Relaxed point defects in ZnGa2O4 (Fd-3m)

Each is one defect in a periodic cell, named by the atoms that it adds and removes. Nearby atoms may have rearranged, and its site needn't be the most stable one. Unless it was free, the lattice is the bulk crystal's, which may come from another functional.

Zn in place of one O atom (Ga24O47Zn13, charge +4), loosely relaxed in r2SCAN:
84
Lattice="-8.3281 -4.1641 4.1641 -4.1641 4.1641 8.3281 -4.1641 8.3281 -4.1641" pbc="T T T"
Ga -4.135 6.196 -2.069
O -6.108 6.338 -1.998
Ga -6.296 8.296 -2.043
O -10.233 4.025 -0.113
O -4.208 6.359 -0.124
O -6.093 8.236 -0.093
Ga -2.148 2.121 -0.01
Ga -8.281 4.177 0.032
Ga -6.192 6.24 -0.013
O -6.313 4.283 0.12
O -8.21 6.174 0.148
O -4.067 1.997 0.151
Zn -12.043 4.389 0.206
Zn -7.252 9.383 1.021
Zn -7.262 1.043 1.075
O -4.063 0.111 2.022
O -10.498 1.982 1.975
O -2.094 1.999 2.028
O -8.213 4.321 2.016
Zn -12.329 6.123 1.974
O -6.204 6.165 1.983
Ga -10.401 0.005 2.091
Ga -4.161 2.088 2.132
O -12.563 4.131 2.12
Ga -6.191 4.162 2.088
Ga -8.073 6.267 2.094
O -8.46 8.186 2.15
O -8.413 -0.095 2.21
O -6.147 2.189 2.201
O -4.219 4.058 2.22
Zn -9.366 3.14 3.101
Zn -5.134 7.326 3.142
Zn -5.199 -1.034 3.165
O -12.287 6.177 4.044
O -8.451 6.338 3.998
O -10.301 8.186 3.991
O -10.299 -0.092 4.089
Ga -8.334 0.05 4.146
Ga -6.275 2.117 4.132
O -4.273 2.2 4.123
O -6.157 4.094 4.089
O -8.421 -2.021 4.165
Ga -12.447 4.135 4.2
Ga -4.209 4.195 4.211
Ga -8.297 8.347 4.154
O -6.345 8.418 4.245
O -8.221 10.383 4.239
O -6.35 0.09 4.319
O -8.259 1.989 4.296
O -10.472 4.321 4.254
Ga -10.327 6.271 4.387
Zn -11.456 1.04 5.224
Zn -7.281 5.221 5.225
Zn -11.436 9.385 5.197
O -6.425 2.043 6.127
O -12.364 4.313 6.137
O -8.233 8.399 6.117
O -8.168 -0.09 6.176
Ga -6.196 0.202 6.247
Ga -8.384 2.159 6.246
O -10.503 6.174 6.234
Ga -10.401 4.166 6.289
O -4.059 4.287 6.303
O -14.425 6.339 6.312
Ga -12.468 6.258 6.322
O -12.531 8.226 6.333
Ga -14.498 8.353 6.263
O -10.321 2.175 6.371
O -8.43 4.118 6.368
O -6.136 6.352 6.363
Zn -5.348 3.091 7.242
Zn -9.575 -0.856 7.435
Zn -9.336 7.315 7.351
O -8.415 2.175 8.223
O -10.308 4.081 8.258
Ga -14.491 6.2 8.323
O -12.542 6.348 8.271
Ga -10.421 2.142 8.384
Ga -8.338 4.182 8.361
O -10.587 0.18 8.527
O -12.404 2.004 8.46
O -6.316 4.285 8.461
O -10.503 2.008 10.367
Ga -12.482 2.127 10.396

Zn in place of one O atom (Ga24O47Zn13, charge -2), loosely relaxed in r2SCAN:
84
Lattice="-8.3281 -4.1641 4.1641 -4.1641 4.1641 8.3281 -4.1641 8.3281 -4.1641" pbc="T T T"
Ga -4.192 6.218 -2.034
O -6.211 6.292 -1.965
O -10.302 4 -0.175
O -4.291 6.329 -0.054
O -6.171 8.223 -0.089
Ga -2.127 2.091 -0.026
Ga -8.332 4.191 0.023
Ga -6.255 6.25 0
O -4.086 1.968 0.085
O -6.334 4.273 0.091
O -8.213 6.164 0.114
Zn -11.792 4.886 0.789
Zn -7.2 9.461 0.984
Zn -7.287 1.045 1.067
Zn -10.546 6.208 1.921
O -4.102 0.077 1.983
O -10.514 2.011 2.005
O -2.202 1.964 1.971
O -8.196 4.282 1.99
O -6.295 6.168 1.997
Ga -10.164 8.443 1.983
Ga -10.395 0.027 2.111
Ga -2.154 -0.047 2.095
Ga -4.172 2.082 2.071
O -6.136 2.24 2.108
Ga -6.233 4.197 2.063
O -8.437 -0.087 2.156
O -12.735 3.951 2.211
O -4.246 4.079 2.169
Ga -8.211 6.4 2.199
O -8.141 8.419 2.291
Zn -9.405 3.204 3.106
Zn -5.249 -1.074 3.171
Zn -5.212 7.312 3.166
O -8.543 -1.995 3.948
O -6.387 0.25 4.003
O -4.263 2.186 4.04
O -10.33 -0.079 4.071
Ga -6.303 2.139 4.088
O -6.136 4.082 4.053
Ga -4.148 4.147 4.149
O -10.227 8.276 4.109
Ga -8.31 -0.013 4.17
O -8.27 2.037 4.25
Ga -12.495 4.174 4.176
Ga -10.264 6.165 4.213
O -8.216 6.428 4.201
Ga -8.293 8.378 4.227
O -12.447 6.13 4.313
O -6.287 8.469 4.319
O -8.216 10.376 4.305
O -10.554 4.085 4.403
Zn -11.436 1.06 5.206
Zn -11.433 9.331 5.174
Zn -7.263 5.152 5.259
O -8.308 0.136 6.11
O -6.328 2.017 6.104
O -4.069 4.237 6.134
Ga -8.348 2.053 6.231
O -12.422 4.269 6.205
O -10.48 6.123 6.17
Ga -14.543 8.305 6.214
O -8.223 8.449 6.209
Ga -10.448 4.119 6.305
O -14.432 6.35 6.339
Ga -12.467 6.257 6.254
O -6.188 6.361 6.319
O -12.558 8.243 6.35
O -10.337 2.146 6.405
O -8.431 4.035 6.368
Zn -9.316 -1.083 7.237
Zn -5.201 3.1 7.275
Zn -9.38 7.291 7.293
O -8.418 2.157 8.236
O -12.547 6.358 8.243
Ga -10.393 2.047 8.348
O -10.318 4.05 8.268
Ga -8.334 4.134 8.332
Ga -14.541 6.239 8.334
O -10.49 0.059 8.412
O -12.398 1.967 8.418
O -6.354 4.235 8.414
O -10.512 1.96 10.306
Ga -12.527 2.085 10.369

Zn in place of one O atom (Ga24O47Zn13, charge -4), loosely relaxed in r2SCAN:
84
Lattice="-8.3281 -4.1641 4.1641 -4.1641 4.1641 8.3281 -4.1641 8.3281 -4.1641" pbc="T T T"
Ga -6.289 8.285 -2.063
Ga -4.148 6.238 -2.043
O -6.124 6.332 -1.996
O -10.282 3.987 -0.2
O -8.105 6.067 -0.177
O -4.268 6.321 -0.057
O -6.181 8.19 -0.089
Ga -2.107 2.07 -0.025
Ga -8.322 4.173 -0.001
Ga -6.222 6.216 -0.034
O -4.068 1.961 0.073
O -6.271 4.236 0.055
Zn -11.661 4.914 0.827
Zn -7.214 9.42 0.99
Zn -7.288 1.056 1.089
O -8.103 4.056 1.912
O -4.084 0.066 1.985
O -10.482 2.009 2.009
O -2.193 1.953 1.967
Ga -6.207 4.152 2.026
O -6.318 6.132 1.966
Zn -10.528 6.325 1.959
Ga -10.376 0.019 2.114
Ga -4.147 2.059 2.075
O -6.078 2.198 2.107
Ga -8.283 6.347 2.116
O -8.435 -0.102 2.161
O -12.69 3.988 2.208
O -4.222 4.069 2.163
Ga -10.248 8.5 2.243
O -8.19 8.503 2.336
Zn -9.401 3.274 3.089
Zn -5.247 7.269 3.144
Zn -5.257 -1.1 3.227
O -8.517 -2.019 3.973
O -6.411 0.229 3.958
O -4.253 2.177 4.045
O -6.125 4.063 4.041
O -10.329 -0.102 4.056
Ga -6.294 2.105 4.099
Ga -4.15 4.139 4.146
Ga -8.292 -0.026 4.198
O -8.26 2.063 4.229
Ga -12.49 4.174 4.168
Ga -10.374 6.346 4.202
O -8.244 6.45 4.245
Ga -8.251 8.369 4.24
O -10.155 8.503 4.3
O -6.257 8.457 4.322
O -8.167 10.413 4.323
O -10.578 4.056 4.387
O -12.666 6.068 4.384
Zn -11.401 1.057 5.203
Zn -7.262 5.154 5.225
Zn -11.5 9.421 5.277
O -8.53 0.23 6.079
O -6.37 2.072 6.119
O -4.076 4.226 6.131
Ga -8.39 2.106 6.196
O -12.435 4.237 6.218
O -10.524 6.132 6.169
Ga -14.553 8.285 6.201
O -8.168 8.457 6.232
Ga -10.464 4.152 6.283
Ga -12.524 6.216 6.267
O -6.166 6.334 6.324
O -12.579 8.19 6.309
O -10.383 2.198 6.412
O -8.448 4.064 6.364
O -14.486 6.332 6.366
Zn -9.262 -1.099 7.231
Zn -9.346 7.268 7.242
Zn -5.188 3.088 7.301
O -8.445 2.177 8.236
O -12.547 6.321 8.221
Ga -10.414 2.059 8.342
O -10.327 4.069 8.268
Ga -8.343 4.139 8.339
Ga -14.533 6.238 8.342
O -10.504 0.066 8.406
O -12.416 1.961 8.422
O -6.358 4.226 8.414
O -10.523 1.953 10.297
Ga -12.515 2.071 10.383

Zn in place of one O atom (Ga24O47Zn13, charge +3, atomic moments summing to 0.6 μB), loosely relaxed in r2SCAN:
84
Lattice="-8.3281 -4.1641 4.1641 -4.1641 4.1641 8.3281 -4.1641 8.3281 -4.1641" pbc="T T T"
Ga -4.135 6.226 -2.053
O -6.106 6.367 -1.988
O -10.258 4.029 -0.123
O -4.217 6.374 -0.108
O -6.109 8.245 -0.085
Ga -2.131 2.12 0.021
Ga -8.297 4.185 0.023
Ga -6.206 6.255 -0.003
O -4.073 1.989 0.126
O -6.322 4.291 0.118
O -8.22 6.179 0.14
Zn -12.078 4.399 0.217
Zn -7.266 9.386 1.026
Zn -7.268 1.04 1.062
O -4.073 0.098 2.009
O -10.5 1.992 1.979
O -2.179 1.994 2.017
O -8.227 4.317 2.01
Zn -11.786 6.132 1.984
O -6.246 6.169 1.99
Ga -10.403 0.007 2.097
Ga -2.121 0.008 2.123
Ga -4.179 2.085 2.115
O -12.56 4.182 2.143
Ga -6.213 4.171 2.096
Ga -8.139 6.271 2.097
O -8.415 -0.096 2.209
O -6.159 2.192 2.195
O -4.245 4.067 2.209
O -8.443 8.208 2.17
Zn -9.373 3.146 3.11
Zn -5.15 7.315 3.144
Zn -5.212 -1.041 3.151
O -8.434 6.351 4.024
O -10.293 8.227 4.041
O -10.31 -0.086 4.087
Ga -6.278 2.105 4.141
O -4.282 2.194 4.114
O -6.159 4.087 4.096
O -12.34 6.182 4.147
O -8.418 -2.01 4.192
Ga -8.345 0.048 4.156
Ga -12.466 4.159 4.207
Ga -4.198 4.182 4.198
Ga -8.303 8.357 4.17
O -6.359 0.091 4.298
O -8.26 1.996 4.284
O -10.485 4.315 4.261
Ga -10.335 6.279 4.334
O -6.344 8.426 4.257
O -8.218 10.402 4.256
Zn -11.461 1.044 5.227
Zn -7.281 5.219 5.235
Zn -11.436 9.405 5.211
O -6.414 1.991 6.126
O -8.23 8.424 6.135
O -8.223 -0.008 6.173
O -12.368 4.302 6.154
O -10.492 6.174 6.209
Ga -14.507 8.337 6.239
Ga -6.208 0.115 6.252
Ga -8.379 2.112 6.251
Ga -10.396 4.169 6.283
O -4.064 4.277 6.286
O -14.433 6.336 6.318
Ga -12.464 6.266 6.288
O -12.539 8.241 6.34
O -10.325 2.18 6.363
O -8.421 4.092 6.364
O -6.133 6.351 6.376
Zn -5.348 3.06 7.219
Zn -9.346 7.317 7.339
Zn -9.534 -0.969 7.368
O -8.417 2.179 8.23
O -10.311 4.071 8.254
Ga -14.493 6.208 8.322
O -12.544 6.355 8.255
Ga -10.416 2.113 8.362
Ga -8.333 4.174 8.353
O -6.299 4.275 8.449
O -10.558 0.134 8.482
O -12.403 1.99 8.458
O -10.509 1.992 10.348
Ga -12.484 2.121 10.405

Zn in place of one O atom (Ga24O47Zn13, charge -1, atomic moments summing to 0.8 μB), loosely relaxed in r2SCAN:
84
Lattice="-8.3281 -4.1641 4.1641 -4.1641 4.1641 8.3281 -4.1641 8.3281 -4.1641" pbc="T T T"
Ga -6.3 8.297 -2.057
Ga -4.182 6.226 -2.039
O -6.199 6.315 -1.941
O -10.289 3.973 -0.214
O -4.267 6.35 -0.054
O -6.153 8.238 -0.071
Ga -2.129 2.1 -0.029
Ga -8.326 4.184 0.014
Ga -6.25 6.263 0.026
O -4.08 1.972 0.098
O -6.329 4.282 0.096
O -8.24 6.163 0.155
Zn -11.81 4.845 0.68
Zn -7.278 1.05 1.042
Zn -7.273 9.389 1.027
Zn -10.575 6.111 1.913
O -4.091 0.073 1.994
O -10.507 2.006 1.983
O -2.192 1.967 1.981
O -8.164 4.231 1.992
O -6.295 6.154 2.015
Ga -10.393 0.028 2.096
Ga -4.159 2.07 2.09
O -6.125 2.186 2.145
Ga -6.213 4.156 2.067
O -8.422 -0.072 2.158
O -12.704 3.973 2.202
O -4.241 4.063 2.175
Ga -8.214 6.28 2.236
O -8.327 8.301 2.245
Zn -9.391 3.173 3.097
Zn -5.177 7.312 3.137
Zn -5.242 -1.074 3.155
O -8.545 -1.977 3.945
O -10.332 -0.073 4.067
Ga -6.272 2.093 4.124
O -4.263 2.172 4.063
O -6.131 4.058 4.061
Ga -8.324 -0.006 4.166
O -6.36 0.163 4.175
O -8.249 2.017 4.24
Ga -4.154 4.145 4.156
Ga -12.476 4.184 4.164
O -12.336 6.164 4.25
O -8.266 6.419 4.225
O -10.246 8.301 4.164
Ga -8.286 8.389 4.205
O -10.498 4.231 4.324
Ga -10.255 6.28 4.276
O -6.3 8.457 4.273
O -8.213 10.371 4.278
Zn -11.446 1.05 5.211
Zn -7.238 5.152 5.248
Zn -11.464 9.39 5.218
O -8.315 0.164 6.13
O -6.354 2.02 6.136
O -4.067 4.247 6.139
Ga -8.366 2.094 6.217
O -12.393 4.282 6.161
O -10.474 6.155 6.194
Ga -12.464 6.263 6.24
Ga -14.547 8.298 6.19
O -8.216 8.457 6.19
Ga -6.201 0.108 6.291
Ga -10.421 4.157 6.275
O -14.431 6.315 6.291
O -6.181 6.373 6.309
O -12.562 8.238 6.337
O -10.344 2.187 6.365
O -8.428 4.059 6.358
Zn -9.335 -1.073 7.248
Zn -5.216 3.117 7.272
Zn -9.352 7.311 7.313
O -8.427 2.173 8.226
O -10.314 4.062 8.246
O -12.544 6.35 8.222
Ga -10.401 2.069 8.33
Ga -8.334 4.145 8.336
Ga -14.53 6.226 8.308
O -10.496 0.073 8.399
O -12.392 1.972 8.409
O -6.35 4.247 8.423
O -10.509 1.967 10.297
Ga -12.519 2.1 10.361

Zn in place of one Ga atom (Ga23O48Zn13, charge -1), relaxed in r2SCAN:
84
Lattice="-8.3281 -4.1641 4.1641 -4.1641 4.1641 8.3281 -4.1641 8.3281 -4.1641" pbc="T T T"
Ga -4.16 6.237 -2.093
Ga -6.242 8.326 -2.08
O -6.156 6.344 -1.986
O -10.302 4.076 -0.103
O -4.263 6.352 -0.088
O -6.153 8.234 -0.097
Ga -2.081 2.082 -0.003
Ga -8.324 4.164 -0.002
Ga -6.244 6.246 0
O -4.068 1.982 0.102
O -6.336 4.258 0.097
O -8.225 6.14 0.086
Zn -7.301 1.044 1.04
Zn -11.451 5.193 1.038
Zn -7.296 9.363 1.049
O -4.07 0.095 1.99
O -10.489 2.001 2.001
O -2.175 1.988 1.987
O -8.224 4.252 1.976
O -6.331 6.148 1.985
Ga -4.162 2.082 2.082
Ga -6.246 4.167 2.08
Ga -8.328 6.256 2.092
O -8.448 8.206 2.085
Ga -10.395 8.326 2.095
O -8.413 -0.1 2.189
O -6.149 2.176 2.176
O -12.592 4.077 2.188
O -4.254 4.07 2.173
O -10.327 6.327 2.163
Zn -5.203 -1.043 3.138
Zn -9.363 3.135 3.126
Zn -5.211 7.293 3.133
O -8.448 6.248 4.042
O -10.405 8.206 4.042
O -8.424 -1.994 4.066
O -10.301 -0.101 4.076
O -4.256 2.183 4.062
O -6.142 4.066 4.066
Ga -8.326 0 4.164
Ga -6.243 2.081 4.167
Ga -12.493 4.164 4.166
Ga -4.16 4.164 4.162
Ga -10.398 6.255 4.161
Zn -8.325 8.325 4.167
O -6.35 0.101 4.251
O -8.228 1.994 4.262
O -10.514 4.251 4.266
O -12.404 6.14 4.264
O -6.246 8.449 4.286
O -8.205 10.407 4.286
Zn -11.449 1.044 5.189
Zn -7.296 5.209 5.194
Zn -11.441 9.363 5.194
O -8.238 0.101 6.139
O -6.34 1.996 6.15
O -4.064 4.262 6.144
Ga -8.323 2.082 6.247
Ga -10.411 4.167 6.244
O -12.394 4.258 6.154
O -10.505 6.148 6.158
Ga -12.49 6.246 6.246
Ga -14.57 8.326 6.248
Ga -6.255 8.332 6.234
O -8.204 8.45 6.244
O -10.313 2.176 6.341
O -8.424 4.067 6.348
O -14.476 6.344 6.333
O -6.148 6.332 6.342
O -12.587 8.234 6.337
Zn -9.351 -1.043 7.286
Zn -5.191 3.119 7.298
Zn -9.357 7.293 7.279
O -8.428 2.183 8.234
O -10.317 4.07 8.236
O -12.578 6.353 8.227
Ga -10.408 2.082 8.328
Ga -8.328 4.164 8.33
Ga -14.584 6.236 8.33
O -10.5 0.095 8.42
O -12.388 1.981 8.422
O -6.346 4.262 8.426
O -10.503 1.988 10.314
Ga -12.493 2.083 10.409

Ga in place of one O atom (Ga25O47Zn12, charge +1), loosely relaxed in r2SCAN:
84
Lattice="-8.3281 -4.1641 4.1641 -4.1641 4.1641 8.3281 -4.1641 8.3281 -4.1641" pbc="T T T"
Ga -4.173 6.227 -2.024
O -6.191 6.32 -1.933
O -10.289 3.974 -0.212
O -4.252 6.36 -0.054
O -6.151 8.24 -0.066
Ga -2.139 2.108 -0.025
Ga -8.328 4.186 0.012
Ga -6.234 6.264 0.029
O -4.087 1.977 0.1
O -6.351 4.286 0.129
O -8.267 6.179 0.175
Zn -11.981 4.666 0.517
Zn -7.27 1.037 1.032
Zn -7.262 9.409 1.021
Ga -10.644 5.967 1.762
O -4.097 0.082 1.985
O -10.497 2.003 1.991
O -2.197 1.974 1.982
O -8.252 4.32 2.017
O -6.283 6.169 2.016
Ga -10.381 0.032 2.111
Ga -2.143 -0.021 2.118
Ga -4.172 2.077 2.085
Ga -6.241 4.163 2.095
O -8.401 -0.076 2.184
O -6.159 2.177 2.182
O -12.699 3.984 2.203
O -4.265 4.058 2.177
Ga -8.169 6.351 2.196
O -8.352 8.325 2.247
Ga -10.317 8.476 2.177
Zn -5.225 -1.068 3.119
Zn -9.357 3.114 3.131
Zn -5.152 7.33 3.132
O -8.537 -1.991 3.96
O -10.309 -0.074 4.09
Ga -6.254 2.078 4.145
O -4.276 2.171 4.068
O -6.154 4.064 4.069
O -8.346 6.413 4.148
O -10.25 8.316 4.135
Ga -8.314 -0.03 4.18
Ga -12.477 4.189 4.162
Ga -4.168 4.155 4.155
O -10.473 4.316 4.238
O -12.322 6.179 4.231
Ga -8.27 8.395 4.228
O -6.32 0.056 4.324
O -8.223 1.961 4.266
Ga -10.309 6.336 4.297
O -6.3 8.449 4.278
O -8.207 10.389 4.286
Zn -11.461 1.04 5.221
Zn -7.26 5.189 5.232
Zn -11.468 9.407 5.228
O -6.351 2.031 6.139
O -12.36 4.284 6.14
O -8.17 0.063 6.171
Ga -8.347 2.077 6.237
Ga -10.395 4.165 6.248
O -4.062 4.256 6.156
O -10.473 6.168 6.196
O -8.214 8.451 6.193
O -10.31 2.178 6.331
O -8.42 4.063 6.338
O -14.421 6.317 6.297
Ga -12.458 6.264 6.254
O -6.179 6.379 6.313
O -12.555 8.241 6.341
Zn -9.365 -1.069 7.264
Zn -5.23 3.119 7.26
Zn -9.363 7.326 7.332
O -8.422 2.171 8.216
O -10.313 4.057 8.226
O -12.541 6.357 8.238
Ga -10.406 2.077 8.318
Ga -8.336 4.155 8.323
Ga -14.513 6.221 8.313
O -10.506 0.081 8.393
O -12.39 1.977 8.406
O -6.335 4.256 8.43
Ga -10.372 -0.024 10.347
O -10.509 1.972 10.295
Ga -12.515 2.107 10.356

Ga in place of one O atom (Ga25O47Zn12, charge +3), loosely relaxed in r2SCAN:
84
Lattice="-8.3281 -4.1641 4.1641 -4.1641 4.1641 8.3281 -4.1641 8.3281 -4.1641" pbc="T T T"
Ga -4.137 6.24 -2.019
O -6.103 6.401 -1.969
Ga -6.269 8.369 -2.013
O -4.22 6.41 -0.085
O -6.108 8.282 -0.064
Ga -2.115 2.13 0.031
O -10.367 4.197 0.034
Ga -8.288 4.216 0.045
Ga -6.202 6.285 0.02
O -4.056 1.975 0.115
Zn -12.398 4.256 0.102
O -6.317 4.315 0.129
O -8.214 6.202 0.151
Zn -7.29 1.05 1.057
Zn -7.279 9.415 1.067
Ga -11.029 5.67 1.499
O -4.052 0.099 1.99
O -10.51 2.002 2.002
O -2.175 1.993 2.005
O -8.233 4.329 2.025
O -6.259 6.182 2.01
Ga -10.413 0.003 2.096
Ga -4.163 2.091 2.103
O -12.477 4.202 2.142
Ga -6.21 4.179 2.104
Ga -8.152 6.292 2.125
O -8.428 -0.095 2.202
O -6.15 2.194 2.172
O -4.244 4.069 2.193
O -8.477 8.221 2.182
Zn -5.188 -1.033 3.118
Zn -9.375 3.154 3.145
Zn -5.159 7.322 3.169
O -8.465 6.363 4.048
O -10.33 8.226 4.036
O -10.308 -0.092 4.083
Ga -6.281 2.083 4.11
O -4.28 2.185 4.102
O -6.148 4.079 4.095
O -8.343 -2.043 4.169
Ga -8.342 0.027 4.166
O -8.263 1.991 4.248
Ga -12.467 4.216 4.228
Ga -4.166 4.167 4.172
Ga -8.335 8.364 4.175
O -6.358 0.066 4.259
O -10.489 4.334 4.284
O -12.361 6.202 4.3
O -6.368 8.443 4.267
O -8.252 10.425 4.262
Ga -10.387 6.298 4.367
Zn -11.457 1.051 5.225
Zn -7.288 5.214 5.228
Zn -11.45 9.414 5.239
O -6.446 1.932 6.065
O -8.243 8.443 6.143
Ga -6.28 0.039 6.231
O -8.251 0.066 6.15
Ga -8.404 2.081 6.227
O -12.383 4.314 6.198
Ga -10.41 4.182 6.306
O -4.08 4.259 6.27
O -10.5 6.184 6.258
Ga -12.49 6.285 6.313
O -10.341 2.196 6.362
O -8.419 4.077 6.364
O -6.13 6.345 6.383
O -14.48 6.398 6.409
O -12.58 8.281 6.404
Zn -5.431 2.996 7.106
Zn -9.388 -1.032 7.321
Zn -9.342 7.326 7.358
O -8.409 2.184 8.229
Ga -10.409 2.092 8.348
O -10.318 4.069 8.271
Ga -8.34 4.167 8.345
O -12.596 6.409 8.293
O -6.244 4.263 8.439
Ga -14.531 6.239 8.375
O -10.52 0.099 8.457
O -12.398 1.975 8.454
O -10.507 1.989 10.335
Ga -10.367 0.036 10.404
Ga -12.481 2.127 10.396

Ga in place of one O atom (Ga25O47Zn12, charge +5), loosely relaxed in r2SCAN:
84
Lattice="-8.3281 -4.1641 4.1641 -4.1641 4.1641 8.3281 -4.1641 8.3281 -4.1641" pbc="T T T"
Ga -4.137 6.172 -2.07
O -6.1 6.332 -2.001
Ga -6.327 8.259 -2.047
O -10.216 4.027 -0.103
O -4.198 6.361 -0.134
O -6.079 8.24 -0.108
Ga -2.18 2.115 -0.043
Ga -8.275 4.19 0.049
Ga -6.182 6.238 -0.007
Zn -12.046 4.311 0.142
O -6.31 4.285 0.123
O -8.197 6.181 0.145
O -4.075 2.01 0.171
Zn -7.233 9.389 1.022
Zn -7.258 1.039 1.102
O -4.068 0.129 2.031
O -10.506 1.983 1.984
O -2.009 2.013 2.038
O -8.208 4.33 2.025
O -6.193 6.166 1.982
Ga -10.395 0.006 2.09
Ga -4.173 2.101 2.145
O -12.558 4.178 2.081
Ga -6.189 4.165 2.092
Ga -8.062 6.275 2.092
O -8.447 8.193 2.146
O -8.409 -0.111 2.222
O -6.149 2.194 2.209
O -4.21 4.057 2.225
Zn -9.367 3.148 3.096
Zn -5.136 7.331 3.142
Zn -5.201 -1.038 3.174
O -12.249 6.152 3.872
O -8.445 6.344 3.993
O -10.299 8.186 3.983
O -10.287 -0.108 4.095
Ga -8.33 0.055 4.14
Ga -6.274 2.11 4.133
O -4.265 2.197 4.125
O -6.158 4.084 4.096
Ga -8.293 8.347 4.148
O -8.418 -2.075 4.208
Ga -12.441 4.123 4.207
Ga -4.218 4.191 4.215
O -6.34 8.425 4.249
O -8.228 10.396 4.24
O -6.353 0.096 4.31
O -8.271 1.983 4.309
O -10.473 4.318 4.264
Ga -10.318 6.269 4.367
Zn -11.448 1.036 5.224
Zn -7.271 5.242 5.202
Zn -11.43 9.382 5.19
Ga -8.38 -2.244 6.108
O -8.124 -0.278 6.149
O -6.458 2.013 6.129
O -12.371 4.336 6.132
O -8.229 8.39 6.113
Ga -6.181 0.175 6.235
Ga -8.385 2.253 6.228
O -10.52 6.189 6.215
Ga -10.411 4.181 6.288
O -4.073 4.28 6.315
O -14.405 6.344 6.319
O -12.524 8.219 6.326
Ga -14.49 8.36 6.281
O -10.312 2.182 6.37
O -8.435 4.169 6.374
Ga -12.455 6.26 6.406
O -6.126 6.35 6.36
Zn -5.395 3.08 7.23
Zn -9.344 7.32 7.347
Zn -9.487 -0.734 7.537
O -8.421 2.171 8.207
O -10.319 4.089 8.257
Ga -14.487 6.202 8.339
O -12.537 6.354 8.313
Ga -10.431 2.154 8.386
Ga -8.36 4.195 8.373
O -12.41 2.005 8.457
O -6.34 4.285 8.465
O -10.61 0.198 8.557
O -10.508 2.014 10.375
Ga -12.482 2.117 10.385

Ga in place of one O atom (Ga25O47Zn12, charge -1), loosely relaxed in r2SCAN:
84
Lattice="-8.3281 -4.1641 4.1641 -4.1641 4.1641 8.3281 -4.1641 8.3281 -4.1641" pbc="T T T"
Ga -4.188 6.223 -2.033
O -6.212 6.303 -1.952
O -10.304 3.987 -0.194
O -4.279 6.344 -0.057
O -6.163 8.233 -0.082
Ga -2.124 2.099 -0.024
Ga -8.334 4.189 0.022
Ga -6.259 6.264 0.017
O -4.08 1.973 0.092
O -6.34 4.289 0.086
O -8.258 6.172 0.166
Zn -11.823 4.833 0.712
Zn -7.247 9.42 1.012
Zn -7.288 1.053 1.061
Ga -10.574 6.16 1.918
O -4.092 0.08 1.985
O -10.513 2.008 1.989
O -2.195 1.964 1.975
O -8.172 4.266 1.999
O -6.279 6.16 2.006
Ga -10.399 0.026 2.1
Ga -2.145 -0.038 2.099
Ga -4.165 2.077 2.079
O -6.13 2.226 2.116
Ga -6.208 4.178 2.053
O -8.437 -0.081 2.154
O -12.724 3.962 2.198
O -4.235 4.07 2.168
Ga -8.185 6.324 2.254
O -8.227 8.333 2.269
Zn -9.4 3.192 3.1
Zn -5.245 -1.059 3.156
Zn -5.187 7.318 3.158
O -8.535 -1.99 3.956
O -6.382 0.235 4.044
O -10.332 -0.076 4.063
Ga -6.29 2.128 4.098
O -4.263 2.184 4.051
O -6.129 4.078 4.052
O -10.233 8.249 4.138
Ga -8.32 0.001 4.162
O -8.264 2.034 4.243
Ga -12.482 4.18 4.167
Ga -4.15 4.151 4.151
O -8.224 6.414 4.233
Ga -8.292 8.382 4.216
O -12.366 6.152 4.256
Ga -10.22 6.189 4.254
O -6.295 8.462 4.295
O -8.219 10.368 4.29
O -10.521 4.153 4.382
Zn -11.435 1.064 5.204
Zn -11.438 9.346 5.18
Zn -7.233 5.135 5.274
O -8.341 0.159 6.113
O -6.345 2.007 6.114
O -4.068 4.245 6.142
Ga -6.118 0.087 6.179
Ga -8.36 2.076 6.226
O -12.414 4.285 6.178
O -10.474 6.135 6.187
Ga -12.459 6.267 6.239
Ga -14.547 8.302 6.206
O -8.222 8.454 6.201
Ga -10.442 4.133 6.303
O -14.43 6.334 6.311
O -6.175 6.364 6.324
O -12.561 8.243 6.344
O -10.345 2.169 6.392
O -8.431 4.049 6.369
Zn -9.341 -1.065 7.249
Zn -5.217 3.098 7.267
Zn -9.367 7.303 7.308
O -8.42 2.167 8.234
O -12.549 6.36 8.234
Ga -10.395 2.062 8.345
O -10.319 4.056 8.266
Ga -8.334 4.144 8.334
Ga -14.533 6.23 8.317
O -10.497 0.071 8.412
O -12.391 1.972 8.418
O -6.347 4.244 8.418
O -10.512 1.961 10.308
Ga -12.519 2.096 10.37
